Relaxed crystal structures

SrHfF6 (Cmme), relaxed in PBE:
{"group": "Cmme", "cell": {"a": 7.636, "b": 10.994, "c": 5.407}, "sites": [["Hf", "4a", 0.25, 0, 0], ["Sr", "4g", 0, 0.25, 0.4585], ["F", "8m", 0, 0.0777, 0.1511], ["F", "16o", 0.3109, 0.1268, 0.2603]]}

SrYb2F6 (P-3m1), relaxed in PBE:
{"group": "P-3m1", "cell": {"a": 4.045, "c": 9.89}, "sites": [["Sr", "1a", 0, 0, 0], ["Yb", "2d", "1/3", "2/3", 0.3374], ["F", "2d", "1/3", "2/3", 0.0911], ["F", "2c", 0, 0, 0.2591], ["F", "2d", "1/3", "2/3", 0.5822]]}

SrLuF5 (C2/c), relaxed in PBE:
{"group": "C2/c", "cell": {"a": 4.304, "b": 15.71, "c": 5.727, "beta": 93.58}, "sites": [["Lu", "4e", 0, 0.075, 0.25], ["Sr", "4e", 0.5, 0.1756, 0.75], ["F", "8f", 0.2308, 0.0376, 0.6006], ["F", "4e", 0.5, 0.1204, 0.25], ["F", "8f", -0.0081, 0.1879, 0.4947]]}

SrBiF5 (C2/c), relaxed in PBE:
{"group": "C2/c", "cell": {"a": 4.428, "b": 16.216, "c": 5.91, "beta": 93.42}, "sites": [["Bi", "4e", 0, 0.0768, 0.25], ["Sr", "4e", 0.5, 0.1794, 0.75], ["F", "8f", 0.2397, 0.0421, 0.608], ["F", "4e", 0.5, 0.1281, 0.25], ["F", "8f", -0.0055, 0.1925, 0.5024]]}

ZnHfF6 (R-3), relaxed in PBE:
{"group": "R-3", "cell": {"a": 5.728, "c": 14.091}, "sites": [["Zn", "3a", 0, 0, 0], ["Hf", "3b", 0, 0, 0.5], ["F", "18f", 0.1957, 0.3363, 0.0841]]}

LuZnF5 (P2/c), relaxed in PBE:
{"group": "P2/c", "cell": {"a": 6.245, "b": 5.516, "c": 5.826, "beta": 112}, "sites": [["Lu", "2e", 0, 0.2092, 0.25], ["Zn", "2f", 0.5, 0.3435, 0.75], ["F", "2c", 0, 0.5, 0], ["F", "4g", 0.3636, 0.3463, 0.3832], ["F", "4g", 0.2074, 0.0816, 0.6525]]}

Sr2Bi3F13 (Cm), relaxed in PBE:
{"group": "Cm", "cell": {"a": 6.261, "b": 20.997, "c": 4.493, "beta": 100.04}, "sites": [["Bi", "4b", 0, 0.1958, 0], ["Bi", "2a", 0.9039, 0, 0.0391], ["Sr", "4b", 0.4158, 0.0999, 0.5882], ["F", "4b", 0.3496, 0.2213, 0.2323], ["F", "4b", 0.6189, 0.2111, 0.779], ["F", "4b", 0.0482, 0.1584, 0.5066], ["F", "4b", 0.2375, 0.1013, 1.038], ["F", "4b", 0.776, 0.1012, -0.0141], ["F", "2a", 0.7584, 0, 0.4406], ["F", "2a", 0.1857, 0, 0.4541], ["F", "2a", 0.5415, 0, 0.8753]]}

Sr2LaBi2F13 (Cm), no spin, relaxed in PBE:
{"group": "Cm", "cell": {"a": 6.164, "b": 20.791, "c": 4.389, "beta": 96.69}, "sites": [["Bi", "4b", 0, 0.1955, 0], ["La", "2a", 0.9243, 0, 0.0096], ["Sr", "4b", 0.4271, 0.0947, 0.5725], ["F", "4b", 0.3734, 0.2066, 0.197], ["F", "4b", 0.657, 0.2215, 0.7401], ["F", "4b", 0.0491, 0.1539, 0.5293], ["F", "4b", 0.2045, 0.0894, 1.0346], ["F", "4b", 0.7554, 0.106, -0.0159], ["F", "2a", 0.7436, 0, 0.4709], ["F", "2a", 0.1674, 0, 0.5027], ["F", "2a", 0.5256, 0, 0.9144]]}

ZnPtF6 (R-3), relaxed in PBE:
{"group": "R-3", "cell": {"a": 5.164, "c": 13.859}, "sites": [["Zn", "3a", 0, 0, 0], ["Pt", "3b", 0, 0, 0.5], ["F", "18f", 0.3068, 0.3435, 0.0846]]}

SrBiF5 (P63/mmc), relaxed in PBE:
{"group": "P6_3/mmc", "cell": {"a": 4.09, "c": 14.379}, "sites": [["Sr", "2a", 0, 0, 0], ["Bi", "2c", "1/3", "2/3", 0.25], ["F", "2d", "1/3", "2/3", 0.75], ["F", "4f", "1/3", "2/3", 0.0691], ["F", "4e", 0, 0, 0.1666]]}
